Relaxed structures from a DFT study of these cases:
- tricarbonyl(trimethylenemethane)ruthenium adsorbed on a full inhibitor layer of 1,2,4-triazole (bound by triazole + OH* → C2H2N3* + H2O; 3.4 per nm²) on amorphous SiO2 with 4.1 OH per nm²
- the reaction [C2H2N3]* + Ru(tmm)(CO)3 → [C2H2N3]Ru(tmm)(CO)2* + CO (Ru(tmm)(CO)3 = tricarbonyl(trimethylenemethane)ruthenium) at a full inhibitor layer of 1,2,4-triazole (bound by triazole + OH* → C2H2N3* + H2O; 3.4 per nm²) on amorphous SiO2 with 4.1 OH per nm²
- the reaction O-H* + Ru(tmm)(CO)3 → O-Ru(CO)3(tmm·H)* (Ru(tmm)(CO)3 = tricarbonyl(trimethylenemethane)ruthenium) at a full inhibitor layer of 1,2,4-triazole (bound by triazole + OH* → C2H2N3* + H2O; 3.4 per nm²) on amorphous SiO2 with 4.1 OH per nm²
- tricarbonyl(trimethylenemethane)ruthenium adsorbed on a full inhibitor layer of 1,2,4-triazole (bound by triazole + OH* → C2H2N3* + H2O; 3.4 per nm²), less one molecule per cell, on amorphous SiO2 with 4.1 OH per nm²
- the reaction O-H* + Ru(tmm)(CO)3 → O-Ru(CO)3(tmm·H)* (Ru(tmm)(CO)3 = tricarbonyl(trimethylenemethane)ruthenium) at a full inhibitor layer of 1,2,4-triazole (bound by triazole + OH* → C2H2N3* + H2O; 3.4 per nm²), less one molecule per cell, on amorphous SiO2 with 4.1 OH per nm²
- the reaction [C2H2N3]* + Ru(tmm)(CO)3 → [C2H2N3]Ru(tmm)(CO)2* + CO (Ru(tmm)(CO)3 = tricarbonyl(trimethylenemethane)ruthenium) at a full inhibitor layer of 1,2,4-triazole (bound by triazole + OH* → C2H2N3* + H2O; 3.4 per nm²), less one molecule per cell, on amorphous SiO2 with 4.1 OH per nm²
- the reaction Ru(tmm)(CO)3 → Ru(tmm)(CO)2* + CO (Ru(tmm)(CO)3 = tricarbonyl(trimethylenemethane)ruthenium) at a full inhibitor layer of 1,2,4-triazole (bound by triazole + OH* → C2H2N3* + H2O; 3.4 per nm²), less one molecule per cell, on amorphous SiO2 with 4.1 OH per nm²

They can include metastable forms and reference structures, such as a clean host or a free molecule. Learned potentials proposed many of the starting structures, and made any amorphous part.

A slab (C17H23N15O58RuSi29), relaxed in r2SCAN+rVV10 with the first 34 atoms held:
143
Lattice="12.0481 0 0 -0.1842 12.0409 0 0 0 30" pbc="T T F"
H 6.495 8.504 6
H 1.397 2.37 6.221
H 5.891 4.253 6.189
H 11.44 11.547 6.236
O 0.269 11.591 6.618
O 0.771 2.226 6.933
O 8.161 3.645 7.092
H 10.633 4.226 7.212
Si 6.606 3.958 7.436
Si 6.571 8.685 7.449
Si 0.771 0.764 7.654
O 7.192 10.182 7.744
H 2.94 4.14 7.884
Si 9.444 3.98 8.027
O 5.941 2.668 8.148
O 7.549 7.546 8.092
O 5.076 8.57 8.086
O 2.237 0.405 8.21
O 6.488 5.182 8.481
O 9.145 0.083 8.704
O 11.695 0.874 8.784
O 9.067 5.368 8.81
O 3.884 10.753 8.875
O 9.703 2.679 8.951
Si 7.654 6.183 8.968
Si 7.948 10.878 9.001
Si 3.326 0.06 9.346
Si 10.2 1.178 9.301
Si 4.285 9.267 9.312
O 8.806 9.659 9.647
O 2.968 8.441 9.835
O 6.863 11.426 10.101
O 5.329 9.28 10.562
O 2.308 11.819 10.685
Si 3.002 4.305 9.334
O 3.013 5.899 9.477
O 4.471 1.162 9.66
Si 5.353 2.519 9.658
O 4.368 3.743 9.985
O 1.79 3.625 10.172
O 7.315 6.468 10.514
Si 2.864 7.031 10.589
O 6.529 2.637 10.773
O 10.328 1.086 10.904
Si 9.232 9.473 11.195
O 1.42 6.82 11.303
O 10.731 9.987 11.413
O 11.72 3.271 11.563
O 4.146 7.043 11.593
O 9.033 3.165 11.745
Si 1.288 3.334 11.688
O 9.032 7.973 11.739
Si 7.125 11.475 11.716
Si 10.442 2.359 11.913
Si 4.999 8.398 11.934
Si 7.584 2.466 11.984
Si 7.703 7.062 11.955
Si 2.003 0.307 12.13
O 7.892 0.88 12.084
O 8.233 10.38 12.075
O 1.964 1.942 12.221
O 0.309 11.848 12.322
O 6.447 7.95 12.519
O 1.648 4.603 12.669
Si 11.43 10.611 12.73
Si 1.148 6.156 12.758
O 5.951 11.194 12.806
O 4.023 9.253 12.902
O 8.117 5.894 12.971
O 2.748 11.615 13.236
O 11.66 6.217 13.322
O 0.264 9.382 13.289
O 10.717 1.796 13.399
O 7.066 2.87 13.466
O 10.277 11.22 13.717
O 1.897 7.197 13.775
Si 3.359 10.293 13.959
H 8.213 9.074 14.212
Si 10.186 0.634 14.371
Si 1.124 8.532 14.359
Si 5.893 11.399 14.434
Si 8.572 5.563 14.483
O 9.167 4.075 14.579
O 6.12 0.914 14.794
O 8.71 1.079 14.821
Si 7.348 1.969 14.801
N 5.911 5.682 14.893
Si 11.301 6.572 14.889
O 2.276 9.517 14.889
H 10.067 3.927 14.973
O 9.709 6.603 15.031
O 4.51 10.791 14.96
C 8.087 9.597 15.145
N 7.177 10.588 15.304
N 7.154 5.925 15.44
O 0.016 7.915 15.388
N 11.773 4.002 15.487
H 4.037 6.289 15.583
H 0.91 2.283 15.739
C 5.106 6.299 15.732
N 11.126 0.555 15.841
N -0.003 5.301 15.848
N 0.096 11.928 15.815
C 0.792 3.343 15.898
N 8.772 9.401 16.25
N 7.19 2.811 16.312
H 5.078 3.149 16.51
N 1.735 4.106 16.501
C 1.214 5.311 16.452
C 6.983 6.676 16.562
N 7.269 11.049 16.601
H 1.657 6.214 16.843
N 5.713 6.931 16.772
C 6.062 3.233 16.947
C 0.75 0.071 17.029
C 10.943 1.096 17.058
N 8.262 3.05 17.142
C 8.229 10.309 17.109
H 7.814 7.018 17.16
H 10.08 1.697 17.32
H 1.509 11.707 17.357
N 11.982 0.816 17.828
N 6.344 3.74 18.123
H 8.547 10.423 18.134
C 7.695 3.6 18.196
H 2.949 1.537 18.616
C 11.83 9.522 18.771
H 8.279 3.908 19.05
O 11.339 4.426 18.996
O 10.803 9.646 19.213
C 11.708 3.367 19.282
C 2.501 2.119 19.416
H 2.762 3.169 19.427
Ru 0.325 1.681 19.764
H 2.002 11.522 19.77
C 1.74 0.111 20.532
C 10.797 1.048 20.588
C 2.187 1.464 20.644
O 9.857 0.671 21.136
H 1.22 11.639 21.425
C 1.422 2.264 21.562
H 1.642 3.322 21.629
H 1.063 1.803 22.474

A slab (C16H23N15O57RuSi29), relaxed in r2SCAN+rVV10 with the first 34 atoms held:
141
Lattice="12.0481 0 0 -0.1842 12.0409 0 0 0 30" pbc="T T F"
H 6.495 8.504 6
H 1.397 2.37 6.221
H 5.891 4.253 6.189
H 11.44 11.547 6.236
O 0.269 11.591 6.618
O 0.771 2.226 6.933
O 8.161 3.645 7.092
H 10.633 4.226 7.212
Si 6.606 3.958 7.436
Si 6.571 8.685 7.449
Si 0.771 0.764 7.654
O 7.192 10.182 7.744
H 2.94 4.14 7.884
Si 9.444 3.98 8.027
O 5.941 2.668 8.148
O 7.549 7.546 8.092
O 5.076 8.57 8.086
O 2.237 0.405 8.21
O 6.488 5.182 8.481
O 9.145 0.083 8.704
O 11.695 0.874 8.784
O 9.067 5.368 8.81
O 3.884 10.753 8.875
O 9.703 2.679 8.951
Si 7.654 6.183 8.968
Si 7.948 10.878 9.001
Si 3.326 0.06 9.346
Si 10.2 1.178 9.301
Si 4.285 9.267 9.312
O 8.806 9.659 9.647
O 2.968 8.441 9.835
O 6.863 11.426 10.101
O 5.329 9.28 10.562
O 2.308 11.819 10.685
Si 3.002 4.304 9.334
O 3.017 5.898 9.472
O 4.472 1.161 9.661
Si 5.353 2.518 9.657
O 4.367 3.741 9.986
O 1.789 3.624 10.171
O 7.318 6.465 10.515
Si 2.867 7.029 10.585
O 6.534 2.639 10.767
O 10.327 1.085 10.904
Si 9.231 9.475 11.197
O 1.422 6.817 11.294
O 10.727 9.993 11.422
O 11.721 3.267 11.566
O 4.148 7.041 11.59
Si 1.289 3.331 11.688
O 9.032 7.974 11.739
Si 7.124 11.477 11.716
O 9.035 3.164 11.752
Si 10.443 2.355 11.917
Si 5 8.395 11.932
Si 7.582 2.469 11.982
Si 7.705 7.06 11.956
Si 2.004 0.305 12.131
O 7.888 0.883 12.084
O 8.232 10.383 12.077
O 1.966 1.94 12.221
O 0.312 11.846 12.334
O 6.45 7.95 12.516
O 1.651 4.602 12.666
Si 11.426 10.612 12.741
Si 1.152 6.155 12.75
O 5.948 11.195 12.804
O 4.025 9.25 12.902
O 8.118 5.895 12.975
O 2.751 11.613 13.237
O 11.664 6.22 13.311
O 0.258 9.381 13.299
O 10.722 1.791 13.403
O 7.048 2.877 13.457
O 10.282 11.223 13.737
O 1.902 7.198 13.765
Si 3.363 10.289 13.959
H 8.115 9.018 14.193
Si 10.177 0.64 14.382
Si 1.127 8.527 14.358
Si 5.893 11.402 14.434
Si 8.575 5.559 14.486
O 9.156 4.065 14.585
O 6.112 0.916 14.793
O 8.698 1.1 14.809
Si 7.332 1.981 14.795
N 5.915 5.757 14.898
Si 11.313 6.56 14.884
O 2.278 9.513 14.887
H 10.063 3.917 14.963
O 9.723 6.586 15.032
O 4.515 10.783 14.961
C 8.048 9.562 15.12
N 7.188 10.595 15.292
O 0.031 7.898 15.391
N 11.775 3.983 15.463
N 7.166 5.935 15.45
H 4.064 6.406 15.612
H 0.891 2.249 15.711
N 0.018 5.278 15.818
C 5.133 6.37 15.761
N 11.072 0.578 15.881
C 0.789 3.311 15.866
N 0.029 11.929 15.945
N 8.763 9.353 16.201
N 7.149 2.832 16.3
C 1.24 5.275 16.41
H 5.033 3.172 16.462
N 1.747 4.064 16.458
C 7.023 6.647 16.602
N 7.346 11.072 16.577
H 1.697 6.173 16.796
N 5.763 6.94 16.823
C 6.009 3.247 16.919
C 10.843 1.183 17.06
C 8.291 10.297 17.062
C 0.626 0.125 17.17
N 8.204 3.062 17.153
H 7.866 6.935 17.211
H 9.977 1.807 17.254
H 1.362 11.765 17.562
N 11.838 0.925 17.891
N 6.268 3.738 18.106
H 8.652 10.414 18.073
C 7.617 3.597 18.204
H 2.763 1.676 18.764
O 11.181 4.644 18.813
H 8.185 3.89 19.075
C 11.522 3.594 19.163
H 2.562 3.366 19.439
C 2.288 2.321 19.496
Ru 0.094 1.937 19.779
H 1.731 11.763 20.037
C 10.518 1.396 20.575
C 1.451 0.415 20.731
C 1.911 1.766 20.756
O 9.548 1.089 21.114
C 1.116 2.643 21.574
H 1.349 3.701 21.572
H 0.883 12.017 21.643
H 0.712 2.258 22.502

A slab (C15H22N12O59RuSi29), relaxed in r2SCAN+rVV10 with the first 34 atoms held:
138
Lattice="12.0481 0 0 -0.1842 12.0409 0 0 0 27.5" pbc="T T F"
H 6.495 8.504 6
H 1.397 2.37 6.221
H 5.891 4.253 6.189
H 11.44 11.547 6.235
O 0.269 11.591 6.618
O 0.771 2.226 6.933
O 8.161 3.645 7.092
H 10.633 4.226 7.212
Si 6.606 3.958 7.436
Si 6.571 8.685 7.449
Si 0.771 0.764 7.654
O 7.192 10.182 7.743
H 2.94 4.14 7.884
Si 9.444 3.98 8.027
O 5.941 2.668 8.148
O 7.549 7.546 8.092
O 5.076 8.57 8.086
O 2.237 0.405 8.21
O 6.488 5.182 8.481
O 9.145 0.083 8.704
O 11.695 0.874 8.784
O 9.067 5.368 8.81
O 3.884 10.753 8.875
O 9.703 2.679 8.951
Si 7.654 6.183 8.968
Si 7.948 10.878 9
Si 3.326 0.06 9.347
Si 10.2 1.178 9.301
Si 4.285 9.267 9.312
O 8.806 9.659 9.647
O 2.968 8.441 9.835
O 6.863 11.426 10.101
O 5.329 9.28 10.562
O 2.308 11.819 10.685
Si 3.014 4.297 9.329
O 3.041 5.894 9.456
O 4.475 1.157 9.659
Si 5.36 2.51 9.658
O 4.375 3.734 9.994
O 1.792 3.619 10.15
O 7.311 6.451 10.52
Si 2.862 7.02 10.565
O 6.547 2.616 10.765
O 10.333 1.101 10.905
Si 9.19 9.454 11.212
O 1.413 6.789 11.257
O 10.682 9.981 11.442
O 11.725 3.283 11.558
O 4.129 7.038 11.589
Si 1.293 3.324 11.667
O 9.009 7.947 11.744
Si 7.113 11.481 11.715
O 9.037 3.159 11.797
Si 10.458 2.358 11.936
Si 4.987 8.391 11.92
Si 7.589 2.448 11.989
Si 7.682 7.037 11.976
Si 1.978 0.304 12.118
O 7.926 0.867 12.087
O 8.169 10.341 12.093
O 1.96 1.935 12.203
O 0.29 11.836 12.281
O 6.416 7.93 12.521
O 1.702 4.585 12.64
Si 1.174 6.127 12.718
Si 11.401 10.623 12.736
O 5.894 11.288 12.778
O 4.03 9.253 12.904
O 8.013 5.88 13.029
O 2.717 11.609 13.228
O 11.698 6.139 13.29
O 0.249 9.397 13.299
O 10.78 1.799 13.412
O 6.986 2.831 13.449
O 1.915 7.196 13.712
O 10.284 11.253 13.74
Si 3.336 10.297 13.938
Si 1.122 8.505 14.321
Si 10.218 0.672 14.42
Si 5.885 11.394 14.416
O 9.079 4.097 14.628
Si 8.485 5.603 14.565
O 8.76 1.21 14.834
Si 7.368 2.014 14.813
Si 11.295 6.503 14.837
O 6.235 0.849 14.913
O 9.717 6.633 14.944
O 2.272 9.493 14.872
O 4.488 10.806 14.938
H 5.888 8.497 15.105
N 7.044 10.302 15.173
O 0.04 7.84 15.339
H 9.716 3.969 15.384
C 6.765 9.012 15.46
O 7.286 5.888 15.595
N 0.403 0.238 15.822
N 8.224 10.628 15.795
N 11.125 0.587 15.904
N 11.917 5.259 15.91
H 7.424 6.732 16.091
H 5.006 3.388 16.249
H 3.99 7.926 16.201
N 7.694 8.485 16.224
N 7.093 2.903 16.285
H 1.866 5.91 16.324
N 11.174 4.194 16.35
C 8.569 9.513 16.397
C 1.088 5.184 16.501
C 5.947 3.434 16.777
H 4.826 6.373 16.756
C 4.204 7.226 17.002
H 9.473 9.435 16.981
C 0.716 0.003 17.082
C 10.736 0.506 17.198
N 8.097 3.12 17.197
C -0.055 3.573 17.176
N 1.171 4.141 17.296
H 1.533 11.763 17.373
H 9.729 0.736 17.513
H 2.369 9.049 17.614
H 11.695 2.694 17.723
N 6.149 3.989 17.95
O 5.654 10.934 17.888
N 11.743 0.151 17.969
C 3.235 7.108 18.052
C 7.475 3.769 18.159
C 5.321 9.91 18.283
C 2.577 8.331 18.399
H 4.237 5.405 18.946
Ru 4.754 8.209 18.94
H 7.996 4.096 19.045
C 3.618 6.273 19.142
C 6.498 7.436 19.106
O 7.527 6.947 19.203
H 1.908 8.343 19.25
H 2.978 6.236 20.014
C 4.569 8.737 20.77
O 4.425 9.03 21.865

A slab (C15H22N12O59RuSi29), relaxed in r2SCAN+rVV10 with the first 34 atoms held:
138
Lattice="12.0481 0 0 -0.1842 12.0409 0 0 0 27.5" pbc="T T F"
H 6.495 8.504 6
H 1.397 2.37 6.221
H 5.891 4.253 6.189
H 11.44 11.547 6.235
O 0.269 11.591 6.618
O 0.771 2.226 6.933
O 8.161 3.645 7.092
H 10.633 4.226 7.212
Si 6.606 3.958 7.436
Si 6.571 8.685 7.449
Si 0.771 0.764 7.654
O 7.192 10.182 7.743
H 2.94 4.14 7.884
Si 9.444 3.98 8.027
O 5.941 2.668 8.148
O 7.549 7.546 8.092
O 5.076 8.57 8.086
O 2.237 0.405 8.21
O 6.488 5.182 8.481
O 9.145 0.083 8.704
O 11.695 0.874 8.784
O 9.067 5.368 8.81
O 3.884 10.753 8.875
O 9.703 2.679 8.951
Si 7.654 6.183 8.968
Si 7.948 10.878 9
Si 3.326 0.06 9.347
Si 10.2 1.178 9.301
Si 4.285 9.267 9.312
O 8.806 9.659 9.647
O 2.968 8.441 9.835
O 6.863 11.426 10.101
O 5.329 9.28 10.562
O 2.308 11.819 10.685
Si 3.014 4.299 9.33
O 3.048 5.895 9.46
O 4.476 1.156 9.659
Si 5.361 2.51 9.659
O 4.373 3.731 9.994
O 1.789 3.628 10.155
O 7.311 6.454 10.52
Si 2.864 7.022 10.569
O 6.545 2.614 10.769
O 10.331 1.097 10.905
Si 9.193 9.451 11.209
O 1.415 6.79 11.259
O 10.689 9.973 11.421
O 11.724 3.275 11.567
O 4.127 7.044 11.597
Si 1.292 3.328 11.671
O 9.011 7.946 11.745
Si 7.116 11.48 11.714
O 9.04 3.154 11.794
Si 10.457 2.349 11.941
Si 4.99 8.396 11.925
Si 7.592 2.446 11.99
Si 7.683 7.037 11.978
Si 1.974 0.31 12.113
O 7.929 0.865 12.088
O 8.17 10.338 12.091
O 1.967 1.941 12.204
O 0.28 11.856 12.261
O 6.419 7.932 12.524
O 1.691 4.588 12.649
Si 1.166 6.132 12.72
Si 11.41 10.625 12.709
O 5.898 11.293 12.78
O 4.035 9.264 12.908
O 8.018 5.877 13.026
O 2.698 11.609 13.228
O 11.683 6.152 13.276
O 0.287 9.414 13.254
O 10.774 1.782 13.417
O 6.996 2.827 13.455
O 1.903 7.198 13.72
O 10.28 11.236 13.705
Si 3.327 10.302 13.938
Si 1.119 8.522 14.307
Si 10.215 0.639 14.411
Si 5.877 11.396 14.416
O 9.115 4.079 14.586
Si 8.499 5.577 14.555
O 8.765 1.19 14.84
Si 7.382 2.006 14.816
Si 11.292 6.528 14.824
O 6.242 0.848 14.923
O 2.277 9.488 14.878
O 4.469 10.836 14.937
O 9.713 6.62 14.951
H 9.84 3.926 15.246
N 6.995 10.281 15.196
O 0.007 7.885 15.308
H 5.74 8.541 15.27
C 6.675 9.01 15.528
O 7.297 5.817 15.59
N 8.246 10.548 15.694
N 0.127 11.969 15.846
N 11.108 0.497 15.899
N -0.07 5.315 15.89
N 11.428 4.073 16.087
H 7.383 6.679 16.065
N 7.645 8.442 16.207
N 7.135 2.893 16.295
H 5.048 3.378 16.314
H 3.611 7.547 16.311
C 8.587 9.422 16.279
C 1.117 5.351 16.547
H 1.752 6.222 16.565
C 6.001 3.419 16.82
H 9.538 9.302 16.777
C 0.27 3.469 16.853
H 4.43 6.072 17.064
C 0.402 11.759 17.119
C 10.72 0.562 17.197
H 0.125 2.469 17.224
N 8.161 3.106 17.183
N 1.36 4.214 17.157
C 4.132 7.11 17.157
H 3.855 9.752 17.341
H 1.337 11.319 17.432
H 9.77 0.984 17.492
N 11.658 0.091 17.991
N 6.231 3.966 17.991
C 4.925 7.976 17.977
C 7.562 3.747 18.164
C 4.385 9.288 18.164
O 0.425 8.418 18.32
C 1.484 8.114 18.64
H 4.877 9.962 18.856
H 8.105 4.063 19.042
H 5.784 6.321 19.073
C 5.488 7.362 19.134
Ru 3.254 7.631 19.162
C 2.866 5.847 19.774
H 6.002 7.983 19.856
O 2.69 4.792 20.168
C 3.162 8.435 20.893
O 3.151 8.933 21.921

A slab (C15H22N12O59RuSi29), relaxed in r2SCAN+rVV10 with the first 34 atoms held:
138
Lattice="12.0481 0 0 -0.1842 12.0409 0 0 0 27.5" pbc="T T F"
H 6.495 8.504 6
H 1.397 2.37 6.221
H 5.891 4.253 6.189
H 11.44 11.547 6.235
O 0.269 11.591 6.618
O 0.771 2.226 6.933
O 8.161 3.645 7.092
H 10.633 4.226 7.212
Si 6.606 3.958 7.436
Si 6.571 8.685 7.449
Si 0.771 0.764 7.654
O 7.192 10.182 7.743
H 2.94 4.14 7.884
Si 9.444 3.98 8.027
O 5.941 2.668 8.148
O 7.549 7.546 8.092
O 5.076 8.57 8.086
O 2.237 0.405 8.21
O 6.488 5.182 8.481
O 9.145 0.083 8.704
O 11.695 0.874 8.784
O 9.067 5.368 8.81
O 3.884 10.753 8.875
O 9.703 2.679 8.951
Si 7.654 6.183 8.968
Si 7.948 10.878 9
Si 3.326 0.06 9.347
Si 10.2 1.178 9.301
Si 4.285 9.267 9.312
O 8.806 9.659 9.647
O 2.968 8.441 9.835
O 6.863 11.426 10.101
O 5.329 9.28 10.562
O 2.308 11.819 10.685
Si 3.011 4.295 9.332
O 3.052 5.892 9.451
O 4.476 1.155 9.658
Si 5.36 2.508 9.658
O 4.37 3.728 9.995
O 1.787 3.628 10.163
O 7.32 6.449 10.524
Si 2.871 7.018 10.56
O 6.543 2.611 10.769
O 10.33 1.087 10.903
O 1.418 6.791 11.242
Si 9.195 9.457 11.21
O 10.69 9.982 11.431
O 11.718 3.263 11.578
O 4.134 7.038 11.588
Si 1.285 3.327 11.679
O 9.018 7.951 11.742
Si 7.112 11.479 11.714
O 9.035 3.148 11.788
Si 10.448 2.336 11.942
Si 4.993 8.389 11.921
Si 7.586 2.443 11.993
Si 7.695 7.038 11.979
Si 1.979 0.304 12.118
O 7.926 0.863 12.094
O 8.168 10.339 12.091
O 1.962 1.937 12.212
O 0.289 11.84 12.292
O 6.423 7.926 12.52
O 1.674 4.595 12.65
Si 1.163 6.145 12.704
Si 11.406 10.615 12.731
O 5.889 11.294 12.774
O 4.036 9.252 12.907
O 8.048 5.894 13.037
O 11.674 6.203 13.244
O 2.713 11.608 13.23
O 0.261 9.393 13.287
O 10.747 1.756 13.414
O 6.987 2.827 13.455
O 1.908 7.203 13.707
O 10.273 11.22 13.728
Si 3.337 10.295 13.939
Si 1.125 8.513 14.323
Si 10.189 0.622 14.424
Si 5.88 11.397 14.413
O 9.111 4.042 14.56
Si 8.53 5.553 14.558
Si 7.367 2.011 14.822
Si 11.331 6.51 14.818
O 6.23 0.849 14.918
O 8.75 1.194 14.855
O 2.281 9.489 14.878
O 4.483 10.812 14.94
H 9.993 3.87 14.97
O 9.758 6.563 14.993
H 5.807 8.519 15.152
N 7.027 10.281 15.152
O 0.04 7.854 15.35
C 6.724 8.998 15.447
N 11.754 3.92 15.468
O 7.326 5.798 15.591
N 0.055 5.224 15.734
N 8.257 10.562 15.689
H 0.827 2.166 15.771
N 11.106 0.525 15.902
C 0.767 3.238 15.858
N 0.071 11.887 15.885
H 7.426 6.67 16.046
N 7.687 8.433 16.138
N 7.106 2.907 16.291
H 5.01 3.38 16.286
C 1.309 5.215 16.256
H 3.981 7.893 16.307
C 8.606 9.43 16.257
N 1.779 3.993 16.355
H 1.823 6.118 16.542
C 5.961 3.428 16.798
H 4.85 6.347 16.832
H 9.548 9.316 16.772
C 4.243 7.203 17.102
C 0.464 11.971 17.143
C 10.873 0.957 17.166
N 8.119 3.132 17.19
H 9.993 1.532 17.424
H 1.396 11.536 17.472
H 2.436 9.022 17.784
O 5.709 10.935 17.882
N 11.852 0.598 17.971
N 6.175 3.984 17.969
C 7.505 3.775 18.16
C 3.332 7.092 18.204
C 5.406 9.912 18.301
C 2.69 8.319 18.57
H 8.034 4.104 19.041
Ru 4.89 8.21 18.999
H 4.389 5.404 19.06
O 7.684 6.974 19.121
C 6.646 7.452 19.079
C 3.778 6.272 19.281
H 2.066 8.342 19.455
H 3.192 6.248 20.192
C 4.809 8.758 20.83
O 4.727 9.063 21.928

A slab (C8H16N12O56Si29), relaxed in r2SCAN+rVV10 with the first 34 atoms held:
121
Lattice="12.0481 0 0 -0.1842 12.0409 0 0 0 27.5" pbc="T T F"
H 6.495 8.504 6
H 1.397 2.37 6.221
H 5.891 4.253 6.189
H 11.44 11.547 6.235
O 0.269 11.591 6.618
O 0.771 2.226 6.933
O 8.161 3.645 7.092
H 10.633 4.226 7.212
Si 6.606 3.958 7.436
Si 6.571 8.685 7.449
Si 0.771 0.764 7.654
O 7.192 10.182 7.743
H 2.94 4.14 7.884
Si 9.444 3.98 8.027
O 5.941 2.668 8.148
O 7.549 7.546 8.092
O 5.076 8.57 8.086
O 2.237 0.405 8.21
O 6.488 5.182 8.481
O 9.145 0.083 8.704
O 11.695 0.874 8.784
O 9.067 5.368 8.81
O 3.884 10.753 8.875
O 9.703 2.679 8.951
Si 7.654 6.183 8.968
Si 7.948 10.878 9
Si 3.326 0.06 9.347
Si 10.2 1.178 9.301
Si 4.285 9.267 9.312
O 8.806 9.659 9.647
O 2.968 8.441 9.835
O 6.863 11.426 10.101
O 5.329 9.28 10.562
O 2.308 11.819 10.685
Si 3.014 4.298 9.328
O 3.027 5.892 9.474
O 4.476 1.158 9.66
Si 5.362 2.512 9.662
O 4.376 3.737 9.992
O 1.79 3.601 10.133
O 7.29 6.46 10.512
Si 2.854 7.026 10.579
O 6.539 2.621 10.784
O 10.334 1.101 10.903
Si 9.194 9.444 11.208
O 1.408 6.796 11.281
O 10.694 9.948 11.429
O 11.725 3.288 11.559
O 4.122 7.05 11.602
Si 1.295 3.32 11.651
O 9.001 7.937 11.733
Si 7.121 11.474 11.717
O 9.042 3.158 11.805
Si 10.463 2.354 11.936
Si 4.98 8.404 11.929
Si 7.598 2.44 11.995
Si 7.663 7.046 11.966
Si 1.967 0.3 12.113
O 7.936 0.862 12.074
O 8.178 10.336 12.093
O 1.948 1.931 12.202
O 0.281 11.822 12.245
O 6.412 7.947 12.528
O 1.72 4.575 12.623
Si 1.183 6.116 12.74
Si 11.427 10.588 12.715
O 5.916 11.293 12.804
O 4.028 9.275 12.908
O 7.978 5.872 13.005
O 2.692 11.608 13.231
O 11.716 6.076 13.333
O 0.294 9.372 13.261
O 10.796 1.781 13.403
O 7.026 2.79 13.482
O 1.917 7.175 13.74
O 10.319 11.216 13.724
Si 3.305 10.297 13.946
Si 1.12 8.488 14.335
Si 10.27 0.629 14.407
Si 5.862 11.368 14.438
Si 8.499 5.659 14.532
O 9.207 4.199 14.591
H 0.55 3.688 14.716
O 8.794 1.135 14.814
Si 7.405 1.933 14.815
Si 11.241 6.528 14.836
O 9.665 6.785 14.839
O 2.267 9.477 14.887
O 4.441 10.84 14.948
O 6.245 0.817 14.973
O 0 7.859 15.328
N 6.934 10.238 15.253
H 9.302 3.883 15.523
O 7.319 5.827 15.606
H 5.57 8.611 15.567
N 8.241 10.445 15.616
C 0.27 4.037 15.697
C 6.556 9.021 15.712
N 0.441 0.095 15.753
N 11.204 0.572 15.869
N 11.704 5.228 15.908
H 7.373 6.672 16.114
N 7.315 2.818 16.321
N 7.544 8.433 16.345
C 8.556 9.343 16.257
H 9.537 9.185 16.677
N 0.449 3.393 16.828
H 5.249 2.867 16.876
N 8.462 3.247 16.947
C 0.636 12.031 17.011
C 6.269 3.116 17.13
C 10.913 0.7 17.186
N 11.464 5.361 17.253
H 1.624 11.683 17.273
H 9.959 1.066 17.53
C 11.958 4.241 17.745
N 11.933 0.341 17.931
C 8.012 3.775 18.068
N 6.669 3.71 18.23
H 11.933 4.024 18.801
H 8.683 4.223 18.785
